Relaxed structures from a DFT study of these cases:
- the sublimation In3(C2H6Sb)3(Me)6(s) → In3(C2H6Sb)3(Me)6(g) (C2H6Sb has SMILES [CH3][Sb-][CH3]); molecular crystal, 4 formula units per primitive cell
- the sublimation 1/3 In3(C2H6Sb)3(Me)6(s) → InC4H12Sb(g) (C2H6Sb has SMILES [CH3][Sb-][CH3]); molecular crystal, 4 formula units per primitive cell
- gaseous In3(C2H6Sb)3(Me)6 in the saturated vapor over solid In3(C2H6Sb)3(Me)6 (C2H6Sb has SMILES [CH3][Sb-][CH3]); molecular crystal, 4 formula units per primitive cell
- gaseous InC4H12Sb in the saturated vapor over solid In3(C2H6Sb)3(Me)6 (C2H6Sb has SMILES [CH3][Sb-][CH3]); molecular crystal, 4 formula units per primitive cell
- gaseous In3(C2H6Sb)3(Me)6 (C2H6Sb has SMILES [CH3][Sb-][CH3]); 4 formula units per primitive cell
- gaseous InC4H12Sb, the monomer of In3(C2H6Sb)3(Me)6 (C2H6Sb has SMILES [CH3][Sb-][CH3]); 4 formula units per primitive cell

They can include metastable forms, forms that only their symmetry keeps from distorting, and reference structures, such as a clean host or a free molecule. Many lattices were held, and may come from another functional.

The crystal (InC4H12Sb), relaxed in rev-vdW-DF2 with the lattice free:
{"group": "P2_1/c", "cell": {"a": 13.501, "b": 10.278, "c": 20.285, "beta": 120.38}, "sites": [["C", "4e", 0.0244, 0.169, 0.4019], ["C", "4e", 0.0264, 0.0771, 0.0943], ["C", "4e", 0.1057, 0.1368, 0.7832], ["C", "4e", 0.126, 0.5993, 0.9897], ["C", "4e", 0.1848, 0.7039, 0.3234], ["C", "4e", 0.2385, 0.6349, 0.6589], ["C", "4e", 0.2571, 0.1108, 0.6674], ["C", "4e", 0.2804, 0.1289, 0.0325], ["C", "4e", 0.3977, 0.7475, 0.0455], ["C", "4e", 0.4179, 0.0116, 0.899], ["C", "4e", 0.4871, 0.5977, 0.8988], ["C", "4e", 0.4963, 0.1269, 0.242], ["H", "4e", 0.0156, 0.659, 0.3948], ["H", "4e", 0.0259, 0.2465, 0.8693], ["H", "4e", 0.0324, 0.6128, 0.9599], ["H", "4e", 0.0339, 0.005, 0.9296], ["H", "4e", 0.0377, 0.2009, 0.4575], ["H", "4e", 0.0537, 0.107, 0.0539], ["H", "4e", 0.0581, 0.6177, 0.1301], ["H", "4e", 0.1252, 0.242, 0.7883], ["H", "4e", 0.1408, 0.0949, 0.8407], ["H", "4e", 0.1464, 0.089, 0.7545], ["H", "4e", 0.1564, 0.5579, 0.0467], ["H", "4e", 0.1577, 0.6448, 0.3568], ["H", "4e", 0.1647, 0.1318, 0.6322], ["H", "4e", 0.1684, 0.6928, 0.9947], ["H", "4e", 0.1725, 0.6463, 0.2741], ["H", "4e", 0.1839, 0.7216, 0.644], ["H", "4e", 0.2184, 0.163, 0.0488], ["H", "4e", 0.2351, 0.0691, 0.9806], ["H", "4e", 0.2381, 0.597, 0.608], ["H", "4e", 0.2696, 0.0243, 0.7028], ["H", "4e", 0.2763, 0.7277, 0.3593], ["H", "4e", 0.2922, 0.0905, 0.6299], ["H", "4e", 0.3267, 0.6593, 0.7034], ["H", "4e", 0.3463, 0.0695, 0.0792], ["H", "4e", 0.352, 0.5217, 0.4115], ["H", "4e", 0.357, 0.6984, 0.4914], ["H", "4e", 0.365, 0.7181, 0.5822], ["H", "4e", 0.3797, 0.643, 0.0341], ["H", "4e", 0.399, 0.5267, 0.3433], ["H", "4e", 0.4226, 0.67, 0.8619], ["H", "4e", 0.4289, 0.6291, 0.1998], ["H", "4e", 0.4497, 0.5355, 0.9249], ["H", "4e", 0.4766, 0.025, 0.2231], ["H", "4e", 0.4828, 0.6797, 0.2966], ["H", "4e", 0.4897, 0.0376, 0.6363], ["H", "4e", 0.4967, 0.0208, 0.0562], ["In", "4e", 0.0829, 0.6171, 0.7838], ["In", "4e", 0.3468, 0.2191, 0.2389], ["In", "4e", 0.3614, 0.2017, 0.512], ["Sb", "4e", 0.1616, 0.0353, 0.4208], ["Sb", "4e", 0.176, 0.0192, 0.2025], ["Sb", "4e", 0.4165, 0.2242, 0.896]]}

A free molecule (12 C, 36 H, 3 In and 3 Sb atoms), relaxed in rev-vdW-DF2:
54
pbc="F F F"
H 3.211 -3.515 -0.12
H 2.389 -4.935 -0.831
H 2.575 -4.807 0.942
H -2.272 -3.324 0.495
H -1.519 -4.706 1.344
H -1.736 -4.76 -0.428
H 2.118 2.307 -2.091
H 1.155 3.584 -2.89
H 1.782 2.208 -3.844
H -3.067 0.767 -3.234
H -2.062 1.002 -4.695
H -2.673 2.419 -3.794
H 1.222 2.801 3.405
H 0.637 2.138 4.961
H -0.239 3.484 4.177
H -3.225 -0.416 2.818
H -3.594 1.127 3.644
H -2.758 -0.182 4.528
H 3.033 -0.76 -2.097
H 2.463 -0.846 -3.793
H 2.803 -2.358 -2.877
H -1.55 -2.597 -3.647
H 0.017 -3.437 -3.881
H -0.306 -1.88 -4.721
H 1.448 -2.345 4.353
H 2.426 -0.843 4.258
H 2.9 -2.29 3.3
H 1.992 0.652 0.177
H 3.222 -0.518 0.763
H 2.779 0.906 1.769
H 0.621 4.165 0.402
H -0.859 4.689 1.267
H -0.783 4.779 -0.528
H -3.964 1.791 0.016
H -3.524 3.299 -0.848
H -3.661 3.293 0.946
C 2.395 -4.237 0.019
C -1.503 -4.106 0.424
C 1.369 2.506 -2.87
C -2.291 1.394 -3.694
C 0.327 2.56 3.994
C -2.86 0.314 3.552
C 2.423 -1.331 -2.809
C -0.473 -2.459 -3.803
C 2.056 -1.71 3.696
C 2.405 0.151 1.064
C -0.475 4.21 0.358
C -3.367 2.71 0.064
In 0.468 -3.198 0.155
In -0.478 1.389 -2.461
In -0.926 1.117 2.917
Sb 0.358 -1.367 -2.104
Sb 0.826 -1.013 2.031
Sb -1.256 2.175 0.224

A free molecule (12 C, 36 H, 3 In and 3 Sb atoms), relaxed in rev-vdW-DF2:
54
pbc="F F F"
H -0.356 1.51 4.376
H -2.075 1.988 4.494
H -0.824 3.228 4.192
H -2.581 2.729 -0.534
H -2.654 4.055 0.662
H -3.798 2.688 0.775
H 1.896 -3.135 0.938
H 1.62 -4.598 -0.05
H 0.761 -4.396 1.503
H -1.788 -4.474 -2.292
H -2.878 -3.126 -1.848
H -2.703 -4.532 -0.758
H 5.063 1.343 -1.31
H 4.774 0.147 -2.606
H 4.374 -0.26 -0.911
H 0.675 3.117 -3.226
H 1.921 2.567 -4.387
H 2.318 3.82 -3.177
H -0.26 -1.761 3.611
H -1.672 -2.848 3.413
H -1.884 -1.217 4.145
H -4.23 -0.927 0.389
H -4.327 -0.84 2.178
H -4.018 -2.416 1.366
H 2.188 4.454 1.207
H 3.538 3.306 1.492
H 2.245 3.502 2.727
H 1.775 -0.692 1.5
H 1.969 0.395 2.917
H 3.285 0.254 1.698
H -0.204 -2.356 -4.429
H 1.584 -2.328 -4.272
H 0.726 -0.918 -4.977
H -2.162 -0.479 -2.93
H -1.215 0.957 -3.458
H -1.684 0.775 -1.737
C -1.124 2.191 3.982
C -2.767 2.971 0.522
C 1.143 -3.868 0.618
C -2.171 -3.871 -1.457
C 4.39 0.546 -1.657
C 1.744 2.9 -3.355
C -1.336 -1.803 3.396
C -3.837 -1.334 1.33
C 2.468 3.491 1.652
C 2.197 0.26 1.851
C 0.67 -1.722 -4.233
C -1.38 0.237 -2.646
In -1.362 1.907 1.819
In -0.506 -2.878 -0.428
In 2.372 1.344 -1.949
Sb -1.688 -0.958 1.414
Sb 1.314 1.896 0.703
Sb 0.475 -0.842 -2.242

A free molecule (4 C, 12 H, 1 In and 1 Sb atoms), relaxed in rev-vdW-DF2:
18
pbc="F F F"
H 1.769 -1.1 -2.492
H 2.493 -2.36 -1.441
H 2.992 -0.661 -1.261
H 0.614 -2.627 2.278
H 0.64 -0.932 2.824
H 2.149 -1.712 2.242
H -2.189 0.652 2.107
H -2.927 1.964 1.14
H -1.148 1.906 1.358
H -0.723 1.234 -2.769
H -0.362 2.239 -1.327
H -1.969 2.34 -2.116
In 0.597 -1.017 0.045
Sb -1.944 0.057 -0.582
C 2.139 -1.32 -1.483
C 1.063 -1.638 2.096
C -2.056 1.302 1.233
C -1.14 1.671 -1.852

A free molecule (4 C, 12 H, 1 In and 1 Sb atoms), relaxed in rev-vdW-DF2:
18
pbc="F F F"
H -0.098 -2.779 1.36
H 0.521 -1.985 2.846
H 1.655 -2.717 1.68
H 1.521 2.394 1.305
H 2.849 1.321 1.828
H 1.379 1.455 2.828
H -1.45 -2.239 -1.577
H -2.251 -1.132 -2.732
H -2.311 -0.785 -0.974
H -1.303 2.169 -2.722
H -0.028 2.68 -1.575
H -1.527 1.909 -0.962
In 0.897 -0.26 0.708
Sb 0.173 -0.043 -2.018
C 0.709 -2.163 1.778
C 1.755 1.441 1.795
C -1.695 -1.19 -1.787
C -0.796 1.923 -1.78
